Relaxed point defects in CdGa4Sb4Se (R3m)

Each is one defect in a periodic cell, named by the atoms that it adds and removes. Nearby atoms may have rearranged, and its site needn't be the most stable one. Unless it was free, the lattice is the bulk crystal's, which may come from another functional.

One interstitial H atom (Cd7Ga28HSb28Se7, atomic moments summing to 0.5 μB), loosely relaxed in r2SCAN:
71
Lattice="-8.6649 -7.504 0 2.1662 -11.256 0 0 -2.5013 17.7513" pbc="T T T"
Cd -4.342 -15.024 0.005
Cd -6.496 -11.251 0.115
Se -6.499 -16.265 1.021
Se -4.319 -12.515 1.015
Se 0.001 -12.492 1.009
Se -6.488 -8.718 1.041
Se -2.166 -8.745 1.008
Se -4.322 -4.992 1.01
Se -0.011 -5.009 1.001
Ga -6.516 -16.22 3.476
Ga -4.344 -12.467 3.469
Ga -0.016 -12.468 3.461
Ga -6.513 -8.704 3.489
Ga -2.181 -8.716 3.459
Ga -4.341 -4.962 3.461
Ga -0.016 -4.966 3.454
Sb -4.333 -17.469 4.339
Sb -6.503 -13.726 4.328
Sb -2.169 -13.729 4.329
Sb -4.334 -9.975 4.327
Sb -0.007 -9.979 4.326
Sb -2.169 -6.225 4.324
Sb -0.008 -2.478 4.318
Ga -4.339 -17.492 6.993
Ga -6.502 -13.746 6.989
Ga -2.169 -13.742 6.989
Ga -4.333 -9.992 6.986
Ga -0.002 -9.995 6.987
Ga -2.175 -6.245 6.986
Ga -0.008 -2.508 6.973
Sb -6.492 -18.777 7.84
Sb -4.324 -15.001 7.868
Sb -6.489 -11.254 7.86
Sb -2.157 -11.248 7.862
Sb -4.332 -7.502 7.862
Sb 0.007 -7.501 7.862
Sb -2.164 -3.754 7.861
Ga -6.511 -18.782 10.491
Ga -4.329 -15.004 10.528
Ga -6.497 -11.237 10.521
Ga -2.171 -11.249 10.522
Ga -4.337 -7.499 10.52
Ga -0.019 -7.497 10.522
Ga -2.172 -3.741 10.52
Sb -6.497 -16.284 11.347
Sb -2.156 -16.266 11.396
Sb -4.327 -12.509 11.397
Sb -0.002 -12.509 11.405
Sb -6.492 -8.752 11.403
Sb -2.162 -8.756 11.402
Sb 0.013 -5.001 11.388
Ga -6.492 -16.584 13.966
Ga -2.172 -16.254 14.048
Ga -4.248 -12.432 14.043
Ga -0.067 -4.898 14.035
Ga -0.054 -12.493 14.07
Ga -6.48 -8.775 14.066
Ga -2.15 -8.678 14.052
H -6.509 -14.99 14.476
Sb -4.27 -9.963 14.947
Sb -0.018 -2.437 14.949
Sb -4.269 -17.558 14.98
Sb -2.179 -13.785 14.961
Sb -0.055 -10.015 14.971
Sb -2.152 -6.208 14.956
Sb -6.486 -13.258 15.145
Cd -2.167 -13.743 17.736
Cd -8.659 -10.013 17.727
Cd -4.329 -9.993 17.725
Cd 0.013 -10.02 17.744
Cd -2.168 -6.235 17.734

Sn in place of one Sb atom (Cd16Ga64Sb63Se16Sn, charge -1), relaxed in r2SCAN:
160
Lattice="-17.3297 0 0 -8.6649 -15.008 0 -8.6649 5.0027 17.7513" pbc="T T T"
Cd -21.659 -14.998 0.001
Cd -13 -15.005 0
Cd -23.825 -11.254 0.001
Cd -10.839 -11.257 -0.001
Cd -19.482 -11.245 0.002
Cd -15.179 -11.246 0.004
Cd -17.328 -7.519 0.003
Cd -19.49 -3.758 0.001
Cd -15.163 -3.755 -0.001
Se -21.659 -12.501 1.034
Se -17.333 -12.531 1.012
Se -13.005 -12.506 1.032
Se -8.667 -12.507 1.03
Se -10.829 -8.755 1.031
Se -6.503 -8.753 1.03
Se -19.515 -8.743 1.011
Se -15.143 -8.743 1.012
Se -17.326 -5.009 1.034
Se -12.992 -5 1.031
Se -8.665 -5.003 1.034
Se -4.333 -5.002 1.031
Se -10.832 -1.253 1.032
Se -6.499 -1.256 1.031
Se -2.166 -1.252 1.03
Se -15.163 -1.25 1.029
Ga -26.002 -12.507 3.479
Ga -21.66 -12.492 3.488
Ga -13.019 -12.499 3.485
Ga -17.344 -12.444 3.477
Ga -23.834 -8.755 3.481
Ga -19.45 -8.78 3.478
Ga -15.216 -8.778 3.478
Ga -10.837 -8.758 3.482
Ga -21.657 -4.996 3.482
Ga -17.326 -5.013 3.488
Ga -13.001 -4.995 3.482
Ga -8.666 -4.998 3.483
Ga -19.498 -1.245 3.479
Ga -15.172 -1.245 3.478
Ga -10.841 -1.244 3.483
Ga -6.497 -1.242 3.483
Sb -23.831 -13.75 4.337
Sb -19.491 -13.757 4.326
Sb -15.191 -13.754 4.324
Sb -10.843 -13.75 4.335
Sb -21.663 -9.981 4.327
Sn -17.331 -9.998 4.334
Sb -13.006 -9.987 4.326
Sb -8.67 -10.002 4.337
Sb -19.506 -6.26 4.324
Sb -15.148 -6.26 4.327
Sb -10.832 -6.25 4.338
Sb -6.499 -6.249 4.338
Sb -17.335 -2.502 4.337
Sb -13.004 -2.495 4.338
Sb -8.668 -2.494 4.339
Sb -4.335 -2.496 4.337
Ga -17.334 -10.003 6.941
Ga -25.999 -10.006 7.001
Ga -21.654 -10.01 6.991
Ga -13.01 -10.009 6.99
Ga -23.827 -6.251 7.001
Ga -19.482 -6.259 6.989
Ga -15.17 -6.259 6.991
Ga -10.833 -6.253 7.002
Ga -21.663 -2.496 7
Ga -17.331 -2.503 7.001
Ga -13 -2.498 7.001
Ga -8.668 -2.496 7.002
Ga -19.502 1.254 6.998
Ga -15.164 1.254 7
Ga -10.832 1.263 6.99
Ga -6.505 1.266 6.989
Sb -28.168 -11.251 7.88
Sb -23.827 -11.25 7.879
Sb -19.486 -11.248 7.889
Sb -15.179 -11.245 7.89
Sb -25.994 -7.502 7.882
Sb -21.658 -7.503 7.876
Sb -17.326 -7.517 7.891
Sb -12.998 -7.504 7.879
Sb -19.498 -3.756 7.876
Sb -15.164 -3.757 7.879
Sb -23.83 -3.748 7.88
Sb -10.833 -3.75 7.881
Sb -21.671 0.007 7.879
Sb -17.333 0.003 7.875
Sb -12.994 0.006 7.878
Sb -8.667 0.006 7.88
Ga -28.164 -11.253 10.541
Ga -23.828 -11.252 10.541
Ga -19.504 -11.258 10.542
Ga -15.16 -11.257 10.542
Ga -25.995 -7.503 10.543
Ga -21.662 -7.502 10.538
Ga -17.331 -7.496 10.544
Ga -13.003 -7.504 10.54
Ga -23.829 -3.75 10.542
Ga -19.499 -3.753 10.539
Ga -15.165 -3.753 10.541
Ga -10.833 -3.75 10.542
Ga -21.667 0.003 10.541
Ga -17.334 0.002 10.535
Ga -12.998 0.002 10.541
Ga -8.67 0.007 10.541
Sb -28.162 -8.75 11.421
Sb -23.827 -8.75 11.423
Sb -19.497 -8.753 11.425
Sb -15.166 -8.753 11.427
Sb -25.995 -5 11.42
Sb -21.664 -5.002 11.423
Sb -17.331 -4.997 11.429
Sb -12.997 -5.002 11.422
Sb -23.834 -1.248 11.421
Sb -19.498 -1.249 11.416
Sb -15.167 -1.248 11.416
Sb -10.832 -1.248 11.423
Sb -21.661 2.502 11.429
Sb -17.33 2.504 11.416
Sb -13.001 2.502 11.429
Sb -8.667 2.507 11.427
Ga -28.16 -8.752 14.083
Ga -23.825 -8.754 14.086
Ga -19.495 -8.754 14.086
Ga -15.16 -8.753 14.088
Ga -25.992 -5.003 14.082
Ga -21.662 -5.003 14.086
Ga -17.328 -4.999 14.089
Ga -12.995 -5.004 14.084
Ga -10.827 -1.251 14.085
Ga -23.829 -1.249 14.083
Ga -19.493 -1.248 14.077
Ga -15.163 -1.25 14.077
Ga -21.657 2.502 14.088
Ga -17.328 2.499 14.077
Ga -12.997 2.498 14.089
Ga -8.663 2.5 14.088
Sb -30.323 -10.003 14.971
Sb -25.992 -10.01 14.958
Sb -21.659 -10.007 14.971
Sb -17.326 -10.004 14.97
Sb -28.158 -6.252 14.968
Sb -23.826 -6.252 14.969
Sb -19.493 -6.251 14.97
Sb -15.161 -6.251 14.971
Sb -25.991 -2.501 14.968
Sb -21.657 -2.496 14.959
Sb -17.327 -2.496 14.968
Sb -12.999 -2.498 14.959
Sb -15.163 1.249 14.968
Sb -23.824 1.253 14.97
Sb -19.49 1.251 14.968
Sb -10.828 1.25 14.972
Cd -17.33 -10.004 17.748
Cd -21.656 -2.496 17.739
Cd -17.331 -2.5 17.748
Cd -13.001 -2.498 17.739
Cd -15.162 1.249 17.748
Cd -19.493 1.253 17.748
Cd -17.329 4.996 17.738

La in place of one Cd atom (Cd6Ga28LaSb28Se7, charge -1), loosely relaxed in r2SCAN+rVV10:
70
Lattice="-8.6234 -7.4681 0 2.1559 -11.2021 0 0 -2.4894 17.6692" pbc="T T T"
Se -6.461 -15.885 1.054
Se -4.311 -12.478 1.102
La 1.889 -11.329 1.149
Se -6.235 -8.857 1.062
Se -2.082 -8.714 1.075
Se -4.353 -5.066 1.074
Se -0.03 -4.91 1.053
Ga -0.196 -12.489 2.953
Ga -6.518 -16.071 3.518
Ga -4.302 -12.46 3.549
Ga -6.39 -8.786 3.531
Ga -2.068 -8.689 3.534
Ga -4.332 -4.987 3.522
Ga -0.014 -4.881 3.504
Sb -2.126 -13.7 4.335
Sb 0.047 -10.046 4.319
Sb -6.492 -6.245 4.294
Sb -0.072 -2.382 4.264
Sb -6.493 -13.622 4.395
Sb -4.211 -9.976 4.395
Sb -2.133 -6.205 4.355
Ga 0.007 -2.434 6.921
Ga -4.33 -17.41 6.959
Ga -2.135 -13.684 6.98
Ga -6.466 -13.641 7.03
Ga -4.271 -9.941 7.04
Ga 0.04 -9.899 6.971
Ga -2.14 -6.187 7.001
Sb -4.298 -14.929 7.845
Sb -6.467 -11.154 7.849
Sb -2.086 -11.208 7.849
Sb -6.454 -18.657 7.876
Sb -4.304 -7.439 7.854
Sb 0.023 -7.436 7.898
Sb -2.112 -3.71 7.865
Ga -6.47 -18.659 10.527
Ga -4.316 -14.932 10.496
Ga -6.517 -11.155 10.489
Ga -2.11 -11.23 10.496
Ga -4.33 -7.434 10.507
Ga -2.13 -3.707 10.522
Ga 0.002 -7.416 10.555
Sb -4.332 -12.423 11.282
Sb -2.152 -8.736 11.292
Sb -6.461 -16.178 11.383
Sb -2.134 -16.158 11.376
Sb -6.461 -8.698 11.412
Sb 0.046 -12.46 11.469
Sb 0.011 -4.945 11.478
Ga -4.359 -12.401 13.914
Ga -2.158 -8.747 13.909
Ga -6.473 -16.161 14.034
Ga -2.142 -16.148 14.033
Ga -6.55 -8.734 14.074
Ga 0.068 -12.499 14.157
Ga -0.036 -4.871 14.164
Sb -2.233 -13.635 14.814
Sb -4.305 -9.946 14.847
Sb -2.155 -6.317 14.814
Sb -4.294 -17.418 14.871
Sb -6.463 -13.677 14.878
Sb -0.001 -9.962 14.873
Sb 0.045 -2.461 15.278
Se -0.178 -15.038 17.373
Cd -4.197 -17.38 17.617
Cd -6.437 -13.807 17.628
Cd -2.381 -13.592 17.578
Cd -4.19 -9.99 17.601
Cd -0.062 -9.843 17.622
Cd -2.257 -6.455 17.572

La in place of one Cd atom (Cd15Ga64LaSb64Se16, charge +1), loosely relaxed in r2SCAN+rVV10:
160
Lattice="-17.2468 0 0 -8.6234 -14.9362 0 -8.6234 4.9787 17.6692" pbc="T T T"
La -17.282 -0.014 0.546
Se -21.533 -12.456 1.014
Se -17.23 -12.44 1.014
Se -12.92 -12.431 1.01
Se -8.605 -12.128 1.049
Se -19.397 -8.721 1.012
Se -15.092 -8.71 1.013
Se -10.781 -8.652 1.031
Se -6.454 -8.679 1.028
Se -17.257 -4.987 1.011
Se -12.902 -5.008 1.027
Se -8.618 -4.979 1.027
Se -4.361 -5.025 1.033
Se -14.828 -1.398 1.039
Se -10.727 -1.268 1.028
Se -6.514 -1.255 1.03
Se -2.469 -1.428 1.055
Ga -12.939 -12.428 3.449
Ga -19.404 -8.715 3.447
Ga -15.097 -8.707 3.449
Ga -17.255 -4.991 3.45
Ga -25.863 -12.378 3.505
Ga -21.54 -12.446 3.452
Ga -17.241 -12.438 3.45
Ga -23.703 -8.709 3.463
Ga -10.791 -8.698 3.464
Ga -21.564 -4.991 3.467
Ga -12.938 -4.992 3.459
Ga -8.621 -4.975 3.462
Ga -19.466 -1.278 3.507
Ga -15.033 -1.278 3.496
Ga -10.763 -1.239 3.462
Ga -6.477 -1.229 3.466
Sb -23.711 -13.691 4.287
Sb -19.391 -13.688 4.314
Sb -15.086 -13.676 4.314
Sb -10.775 -13.686 4.281
Sb -21.555 -9.959 4.313
Sb -17.248 -9.95 4.313
Sb -12.941 -9.945 4.315
Sb -19.407 -6.227 4.314
Sb -15.098 -6.22 4.314
Sb -10.777 -6.213 4.324
Sb -6.473 -6.223 4.327
Sb -17.249 -2.486 4.279
Sb -8.618 -2.487 4.329
Sb -8.626 -9.906 4.357
Sb -12.894 -2.511 4.35
Sb -4.354 -2.511 4.365
Ga -21.552 -9.961 6.966
Ga -17.245 -9.955 6.964
Ga -12.939 -9.951 6.967
Ga -25.869 -9.942 6.999
Ga -23.711 -6.226 6.974
Ga -19.402 -6.226 6.966
Ga -15.093 -6.221 6.966
Ga -10.782 -6.222 6.972
Ga -21.568 -2.5 7.007
Ga -17.247 -2.477 6.95
Ga -12.919 -2.496 6.994
Ga -8.62 -2.485 6.976
Ga -19.398 1.244 6.952
Ga -15.092 1.243 6.956
Ga -10.774 1.246 6.966
Ga -6.463 1.25 6.967
Sb -28.03 -11.202 7.831
Sb -23.711 -11.203 7.835
Sb -19.398 -11.202 7.844
Sb -15.09 -11.198 7.843
Sb -21.554 -7.471 7.846
Sb -17.246 -7.465 7.843
Sb -12.939 -7.463 7.845
Sb -19.393 -3.734 7.837
Sb -15.095 -3.727 7.831
Sb -21.554 0.005 7.836
Sb -17.246 0.007 7.831
Sb -12.934 0.005 7.834
Sb -8.618 0.008 7.846
Sb -25.871 -7.453 7.854
Sb -23.724 -3.741 7.856
Sb -10.765 -3.738 7.852
Ga -28.023 -11.21 10.482
Ga -23.711 -11.206 10.484
Ga -19.395 -11.2 10.493
Ga -15.089 -11.203 10.492
Ga -25.867 -7.459 10.492
Ga -21.543 -7.477 10.498
Ga -17.24 -7.473 10.491
Ga -12.938 -7.473 10.495
Ga -23.716 -3.744 10.495
Ga -19.391 -3.735 10.486
Ga -15.09 -3.73 10.481
Ga -10.766 -3.74 10.49
Ga -21.548 -0.001 10.485
Ga -17.242 0 10.486
Ga -12.934 0.003 10.484
Ga -8.614 0.009 10.495
Sb -28.02 -8.716 11.343
Sb -23.711 -8.712 11.346
Sb -21.551 -4.979 11.348
Sb -12.93 -4.975 11.342
Sb -23.706 -1.249 11.345
Sb -10.774 -1.244 11.342
Sb -19.387 -8.716 11.381
Sb -15.092 -8.717 11.378
Sb -25.866 -4.979 11.381
Sb -17.238 -4.98 11.36
Sb -19.395 -1.246 11.359
Sb -15.087 -1.241 11.357
Sb -21.555 2.488 11.359
Sb -17.243 2.49 11.359
Sb -12.93 2.493 11.358
Sb -8.62 2.498 11.38
Ga -28.014 -8.712 13.985
Ga -23.714 -8.711 13.988
Ga -19.366 -8.727 14.031
Ga -15.107 -8.73 14.028
Ga -25.863 -4.981 14.022
Ga -21.555 -4.974 13.99
Ga -17.233 -4.965 14.006
Ga -12.921 -4.977 13.983
Ga -23.706 -1.253 13.988
Ga -10.774 -1.256 13.983
Ga -19.391 -1.248 14.008
Ga -15.079 -1.245 14.007
Ga -21.542 2.479 14.006
Ga -17.241 2.49 14.009
Ga -12.938 2.483 14.005
Ga -8.618 2.52 14.031
Sb -30.169 -9.958 14.856
Sb -25.864 -9.952 14.879
Sb -21.554 -9.953 14.856
Sb -28.023 -6.227 14.879
Sb -23.701 -6.226 14.878
Sb -19.395 -6.218 14.858
Sb -15.075 -6.224 14.858
Sb -25.863 -2.484 14.878
Sb -21.552 -2.489 14.877
Sb -17.233 -2.482 14.89
Sb -12.924 -2.493 14.877
Sb -23.71 1.239 14.859
Sb -19.391 1.241 14.888
Sb -15.088 1.245 14.888
Sb -10.772 1.237 14.854
Sb -17.237 -9.957 15.03
Cd -30.027 -9.934 17.602
Cd -25.869 -9.937 17.641
Cd -21.716 -9.901 17.601
Cd -28.001 -6.222 17.642
Cd -23.709 -6.21 17.642
Cd -32.201 -6.126 17.602
Cd -19.48 -6.095 17.603
Cd -30.169 -2.508 17.64
Cd -25.87 -2.503 17.642
Cd -21.569 -2.494 17.639
Cd -23.682 1.094 17.604
Cd -10.84 1.077 17.598
Cd -17.231 -2.474 17.653
Cd -19.389 1.23 17.65
Cd -15.101 1.247 17.651
